Relaxed surfaces of Cu2HgGeTeSe3 (Cm)

Miller indices refer to the conventional cell with roughly a = 8.4 Å, b = 8.4 Å, c = 7.1 Å, beta = 126.0°. A slab's termination, or an adsorbate's site, needn't be the most stable one. Unless it was free, the lattice is the bulk crystal's, which may come from another functional.

A (001) slab with C added as an adsorbate (1 C, 4 Cu, 2 Ge, 2 Hg, 6 Se and 2 Te atoms), relaxed in RPBE with the first 11 atoms held:
17
Lattice="6.0477 0 0 -0.0088 6.0477 0 0 0 25.839" pbc="T T F"
Cu 4.565 4.676 7.029
Te 3.003 2.801 7.084
Se 6.014 0.36 7.333
Hg 1.475 4.561 8.778
Ge 4.523 1.523 8.889
Se 3.089 0.185 10.418
Se 5.858 2.959 10.418
Cu 1.522 1.659 11.67
Cu 4.382 4.523 11.67
Te 0.086 5.953 12.982
Se 2.888 3.155 13.077
Hg 4.098 1.212 14.612
Ge 1.398 4.347 14.709
Cu 0.612 1.346 15.501
C 0.239 3.135 15.917
Se 2.397 6.025 16.257
Se 5.524 4.041 17.245

A (001) slab (4 Cu, 2 Ge, 2 Hg, 6 Se and 2 Te atoms), relaxed in RPBE with the first 11 atoms held:
16
Lattice="6.0477 0 0 -0.0088 6.0477 0 0 0 25.839" pbc="T T F"
Cu 4.565 4.676 7.029
Te 3.003 2.801 7.084
Se 6.014 0.36 7.333
Hg 1.475 4.561 8.778
Ge 4.523 1.523 8.889
Se 3.089 0.185 10.418
Se 5.858 2.959 10.418
Cu 1.522 1.659 11.67
Cu 4.382 4.523 11.67
Te 0.086 5.953 12.982
Se 2.888 3.155 13.077
Hg 4.522 1.523 14.724
Ge 1.554 4.499 14.657
Se 0.137 3.246 16.222
Se 2.978 5.751 16.235
Cu 1.576 1.482 16.328

A (001) slab with N added as an adsorbate (4 Cu, 2 Ge, 2 Hg, 1 N, 6 Se and 2 Te atoms), relaxed in RPBE with the first 11 atoms held:
17
Lattice="6.0477 0 0 -0.0088 6.0477 0 0 0 25.839" pbc="T T F"
Cu 4.565 4.676 7.029
Te 3.003 2.801 7.084
Se 6.014 0.36 7.333
Hg 1.475 4.561 8.778
Ge 4.523 1.523 8.889
Se 3.089 0.185 10.418
Se 5.858 2.959 10.418
Cu 1.522 1.659 11.67
Cu 4.382 4.523 11.67
Te 0.086 5.953 12.982
Se 2.888 3.155 13.077
Hg 4.445 1.513 14.772
N 0.894 5.602 14.792
Ge 1.915 4.109 15.149
Cu 1.765 0.797 16.093
Se 0.46 2.664 16.455
Se 3.51 5.346 16.514

A (001) slab with N added as an adsorbate (4 Cu, 2 Ge, 2 Hg, 1 N, 6 Se and 2 Te atoms), relaxed in RPBE with the first 11 atoms held:
17
Lattice="6.0477 0 0 -0.0088 6.0477 0 0 0 25.839" pbc="T T F"
Cu 1.562 1.477 6.999
Se 0.124 3.241 7.112
Se 2.972 5.751 7.108
Hg 4.513 1.533 8.617
Ge 1.548 4.497 8.676
Se 2.888 3.155 10.262
Te 0.086 5.953 10.357
Cu 1.522 1.659 11.67
Cu 4.382 4.523 11.67
Se 3.089 0.185 12.921
Se 5.858 2.959 12.921
Hg 1.44 4.659 14.433
Ge 4.574 1.529 14.523
N 4.09 2.576 16
Se 5.916 0.22 16.087
Cu 4.679 4.355 16.107
Te 2.278 3.21 16.711

A (010) slab with GeHgSeTe beyond the crystal's formula (6 Cu, 4 Ge, 4 Hg, 10 Se and 4 Te atoms), relaxed in r2SCAN+rVV10:
28
Lattice="6.9409 0 0 -2.0505 6.7182 0 0 0 26.6835" pbc="T T F"
Ge 3.335 0.278 6.919
Te 1.649 4.336 6.951
Se 5.754 0.616 7.115
Hg -0.67 3.093 7.579
Se 2.188 0.961 9.03
Cu 4.877 6.718 9.096
Cu 2.377 3.352 9.208
Se 4.611 4.326 9.375
Hg 3.339 0.066 11.223
Se 1.236 4.106 11.22
Te 5.972 0.927 11.296
Ge 5.829 3.532 11.3
Cu 2.39 3.38 13.186
Se 4.596 4.353 13.209
Cu 6.885 0.021 13.497
Se 2.151 0.994 13.475
Ge 3.384 0.173 15.383
Te 1.476 4.286 15.387
Se 5.732 0.747 15.464
Hg 5.785 3.425 15.46
Se 2.166 0.967 17.308
Cu 4.823 6.711 17.476
Cu 2.432 3.358 17.587
Se 4.633 4.321 17.653
Hg 1.776 6.452 19.104
Se 1.259 3.975 19.568
Te 6.145 0.977 19.732
Ge 5.78 3.637 19.765

A (010) slab with Ge2Hg4Se4Te2 beyond the crystal's formula (8 Cu, 6 Ge, 8 Hg, 16 Se and 6 Te atoms), relaxed in r2SCAN+rVV10:
44
Lattice="8.3097 0 0 0.1399 11.2232 0 0 0 30.8246" pbc="T T F"
Se 2.473 4.537 9.648
Hg 6.121 10.169 9.748
Te 4.136 6.391 10.813
Te 0.337 1.264 10.994
Se 8.114 6.912 11.11
Se 4.048 1.334 11.187
Ge 2.291 2.99 11.37
Ge 6.167 8.167 11.672
Hg 6.327 2.457 11.761
Hg 2.105 7.941 11.854
Cu 4.269 0.005 13.155
Cu 8.34 5.677 13.154
Se 6.499 10.003 13.227
Cu 0.101 0.102 13.281
Se 2.053 4.335 13.327
Cu 4.087 5.652 13.314
Se 6.253 4.443 13.512
Se 2.309 10.009 13.479
Te 4.387 1.23 15.412
Se 8.14 1.29 15.412
Hg 2.072 2.682 15.412
Ge 6.347 2.954 15.412
Te 0.282 6.892 15.412
Se 4.118 6.948 15.412
Hg 6.305 8.504 15.412
Ge 2.297 8.556 15.412
Se 6.253 4.443 17.313
Se 2.309 10.009 17.346
Cu 0.101 0.102 17.544
Se 2.053 4.335 17.498
Cu 4.087 5.652 17.511
Se 6.499 10.003 17.598
Cu 4.269 0.005 17.669
Cu 8.34 5.677 17.67
Hg 2.105 7.941 18.971
Hg 6.327 2.457 19.064
Ge 6.167 8.167 19.153
Ge 2.291 2.99 19.455
Se 4.048 1.334 19.638
Se 8.114 6.912 19.714
Te 0.337 1.264 19.83
Te 4.136 6.391 20.012
Hg 6.121 10.169 21.077
Se 2.473 4.537 21.177

A (010) slab with Ge4Se6Te2 beyond the crystal's formula (8 Cu, 8 Ge, 4 Hg, 18 Se and 6 Te atoms), relaxed in r2SCAN+rVV10:
44
Lattice="8.3097 0 0 0.1399 11.2232 0 0 0 26.6835" pbc="T T F"
Te 7.406 7.035 6.736
Se 0.906 1.588 6.823
Ge 0.446 2.972 8.53
Ge 8.034 8.609 8.49
Se 1.829 9.615 8.703
Se 6.703 4.067 8.856
Cu 0.816 0.617 8.959
Cu 7.658 6.279 9.142
Se 2.189 4.256 9.533
Se 6.415 9.944 9.61
Te 4.441 6.747 11.081
Hg 2.281 8.479 11.089
Se 4.021 1.296 11.204
Hg 6.19 2.829 11.186
Te 0.214 1.17 11.334
Se 8.262 6.924 11.345
Ge 2.222 2.838 11.462
Ge 6.381 8.42 11.461
Cu 4.206 11.118 13.111
Se 2.146 4.357 13.296
Cu 4.214 5.575 13.326
Se 6.291 9.91 13.322
Se 6.301 4.357 13.388
Cu 8.369 5.575 13.358
Se 2.136 9.91 13.361
Cu 8.361 11.118 13.573
Ge 6.377 2.838 15.221
Ge 2.226 8.42 15.222
Te 4.369 1.17 15.35
Se 4.108 6.924 15.339
Se 8.176 1.296 15.48
Hg 2.035 2.829 15.498
Te 0.286 6.747 15.603
Hg 6.436 8.479 15.595
Se 2.26 9.944 17.073
Se 6.343 4.256 17.151
Cu 3.503 6.279 17.541
Cu 4.971 0.617 17.725
Se 2.548 4.067 17.827
Se 5.984 9.615 17.981
Ge 4.601 2.972 18.153
Ge 3.879 8.609 18.193
Se 5.061 1.588 19.86
Te 3.251 7.035 19.947

A (010) slab with Hg2Se2Te2 beyond the crystal's formula (12 Cu, 6 Ge, 8 Hg, 20 Se and 8 Te atoms), relaxed in r2SCAN+rVV10:
54
Lattice="8.3097 0 0 0.1399 11.2232 0 0 0 30.4838" pbc="T T F"
Se 6.662 10.426 7.563
Te 0.129 0.611 8.49
Te 4.519 7.044 8.691
Se 8.157 7.027 8.971
Ge 6.471 8.688 9.228
Hg 2.141 8.053 9.556
Hg 7.339 2.598 9.943
Se 2.036 4.298 10.523
Cu 0.073 5.621 10.917
Cu 3.841 5.816 10.852
Cu 8.198 0.183 11.062
Se 6.414 9.977 11.223
Se 6.223 4.429 11.297
Se 2.138 10.051 11.327
Cu 4.313 10.845 11.607
Hg 2.081 3.34 12.869
Se 3.994 6.931 13.034
Se 8.251 1.472 13.092
Ge 6.338 2.934 13.243
Te 0.235 6.85 13.197
Ge 2.194 8.564 13.236
Te 4.207 1.454 13.291
Hg 6.22 8.295 13.387
Cu 8.252 0.079 15.047
Se 6.246 4.43 15.117
Cu 4.158 5.628 15.053
Se 2.168 10.073 15.108
Cu 4.098 0.079 15.437
Se 2.092 4.43 15.367
Cu 8.313 5.628 15.431
Se 6.323 10.073 15.376
Hg 2.065 8.295 17.097
Te 0.053 1.454 17.192
Ge 2.183 2.934 17.241
Ge 6.349 8.564 17.248
Te 4.39 6.85 17.287
Se 4.096 1.472 17.391
Se 8.149 6.931 17.45
Hg 6.236 3.34 17.615
Cu 0.158 10.845 18.877
Se 2.068 4.429 19.187
Se 6.293 10.051 19.157
Se 2.259 9.977 19.261
Cu 4.044 0.183 19.422
Cu 4.228 5.621 19.567
Cu 7.995 5.816 19.632
Se 6.191 4.298 19.961
Hg 3.184 2.598 20.541
Hg 6.296 8.053 20.927
Ge 2.316 8.688 21.256
Se 4.003 7.027 21.513
Te 0.364 7.044 21.793
Te 4.284 0.611 21.994
Se 2.507 10.426 22.921

A (010) slab with Ge2Hg4Se2Te2 beyond the crystal's formula (8 Cu, 6 Ge, 8 Hg, 14 Se and 6 Te atoms), relaxed in r2SCAN+rVV10:
42
Lattice="8.3097 0 0 0.1399 11.2232 0 0 0 30.8246" pbc="T T F"
Hg 7.318 10.416 10.133
Ge 2.392 3.189 10.924
Te 4.434 6.759 10.994
Se 3.889 1.201 11.089
Te 0.196 1.417 11.158
Se 8.218 6.778 11.173
Ge 6.442 8.367 11.388
Hg 6.011 2.415 11.796
Hg 2.13 7.985 11.834
Cu 4.07 0.002 13.144
Se 2.148 4.225 13.16
Cu 0.101 5.497 13.173
Cu 4.114 5.626 13.307
Se 6.248 9.858 13.277
Cu 8.29 11.218 13.326
Se 6.256 4.397 13.521
Se 2.118 10.013 13.503
Te 4.335 1.173 15.412
Se 8.124 1.307 15.412
Hg 2.059 2.795 15.412
Ge 6.302 2.892 15.412
Te 0.249 6.756 15.412
Se 3.979 6.884 15.412
Hg 6.256 8.237 15.412
Ge 2.179 8.515 15.412
Se 6.256 4.397 17.303
Se 2.118 10.013 17.322
Cu 4.114 5.626 17.517
Se 6.248 9.858 17.547
Cu 8.29 11.218 17.499
Cu 4.07 0.002 17.681
Se 2.148 4.225 17.665
Cu 0.101 5.497 17.652
Hg 6.011 2.415 19.029
Hg 2.13 7.985 18.991
Ge 6.442 8.367 19.437
Se 3.889 1.201 19.736
Te 0.196 1.417 19.666
Se 8.218 6.778 19.652
Te 4.434 6.759 19.831
Ge 2.392 3.189 19.901
Hg 7.318 10.416 20.691

A (010) slab with Ge2Hg6Se4Te2 beyond the crystal's formula (8 Cu, 6 Ge, 10 Hg, 16 Se and 6 Te atoms), relaxed in r2SCAN+rVV10:
46
Lattice="8.3097 0 0 0.1399 11.2232 0 0 0 30.8246" pbc="T T F"
Hg 6.701 4.556 9.512
Se 6.691 10.333 9.649
Hg 1.504 4.534 9.683
Te 8.248 0.93 10.853
Te 4.549 7.066 11.002
Se 3.922 1.462 11.104
Se 8.267 7.166 11.211
Ge 6.492 8.804 11.375
Hg 6.206 2.589 11.736
Ge 1.966 2.681 11.695
Hg 2.243 8.282 11.763
Cu 0.168 5.784 13.147
Cu 4.103 0.25 13.161
Se 2.27 4.576 13.183
Cu 8.162 0.209 13.344
Cu 4.328 5.882 13.279
Se 6.262 10.131 13.344
Se 6.39 4.57 13.484
Se 2.165 10.241 13.531
Te 4.35 1.48 15.412
Se 8.217 1.535 15.412
Hg 2.089 3.134 15.412
Ge 6.381 3.111 15.412
Te 0.318 7.006 15.412
Se 4.064 7.067 15.412
Hg 6.314 8.453 15.412
Ge 2.275 8.733 15.412
Se 6.39 4.57 17.34
Se 2.165 10.241 17.293
Cu 8.162 0.209 17.48
Cu 4.328 5.882 17.545
Se 6.262 10.131 17.481
Se 2.27 4.576 17.641
Cu 4.103 0.25 17.664
Cu 0.168 5.784 17.678
Hg 6.206 2.589 19.088
Ge 1.966 2.681 19.13
Hg 2.243 8.282 19.061
Ge 6.492 8.804 19.449
Se 8.267 7.166 19.614
Se 3.922 1.462 19.721
Te 4.549 7.066 19.822
Te 8.248 0.93 19.972
Hg 1.504 4.534 21.142
Se 6.691 10.333 21.176
Hg 6.701 4.556 21.313

A (010) slab with GeHg3Se5Te3 beyond the crystal's formula (10 Cu, 6 Ge, 8 Hg, 20 Se and 8 Te atoms), relaxed in r2SCAN+rVV10:
52
Lattice="8.3097 0 0 0.1399 11.2232 0 0 0 30.8246" pbc="T T F"
Te 7.257 5.51 7.15
Hg 6.896 7.884 8.285
Se 5.8 4.183 8.795
Cu 8.018 4.377 9.398
Se 2.009 4.539 9.533
Se 6.521 10.05 9.486
Te 0.445 1.257 11.103
Te 4.48 6.98 11.072
Se 4.225 1.659 11.169
Se 8.217 7.111 11.24
Hg 6.572 2.982 11.261
Ge 2.307 3.076 11.31
Ge 6.419 8.713 11.429
Hg 2.187 8.265 11.753
Cu 4.211 0.33 13.129
Se 2.201 4.55 13.241
Cu 0.135 5.792 13.222
Cu 4.271 5.81 13.348
Se 6.387 10.241 13.264
Cu 0.026 0.236 13.384
Se 6.371 4.581 13.495
Se 2.289 10.271 13.498
Te 4.405 1.473 15.412
Se 8.242 1.539 15.412
Hg 2.134 3.069 15.412
Ge 6.416 3.127 15.412
Te 0.362 7.108 15.412
Se 4.178 7.107 15.412
Hg 6.363 8.628 15.412
Ge 2.393 8.77 15.412
Se 6.371 4.581 17.329
Se 2.289 10.271 17.327
Cu 0.026 0.236 17.441
Cu 4.271 5.81 17.476
Se 2.201 4.55 17.584
Cu 0.135 5.792 17.603
Se 6.387 10.241 17.561
Cu 4.211 0.33 17.695
Hg 2.187 8.265 19.072
Ge 6.419 8.713 19.395
Ge 2.307 3.076 19.514
Hg 6.572 2.982 19.563
Se 8.217 7.111 19.585
Te 0.445 1.257 19.722
Se 4.225 1.659 19.656
Te 4.48 6.98 19.753
Se 2.009 4.539 21.292
Se 6.521 10.05 21.339
Cu 8.018 4.377 21.426
Se 5.8 4.183 22.03
Hg 6.896 7.884 22.539
Te 7.257 5.51 23.674
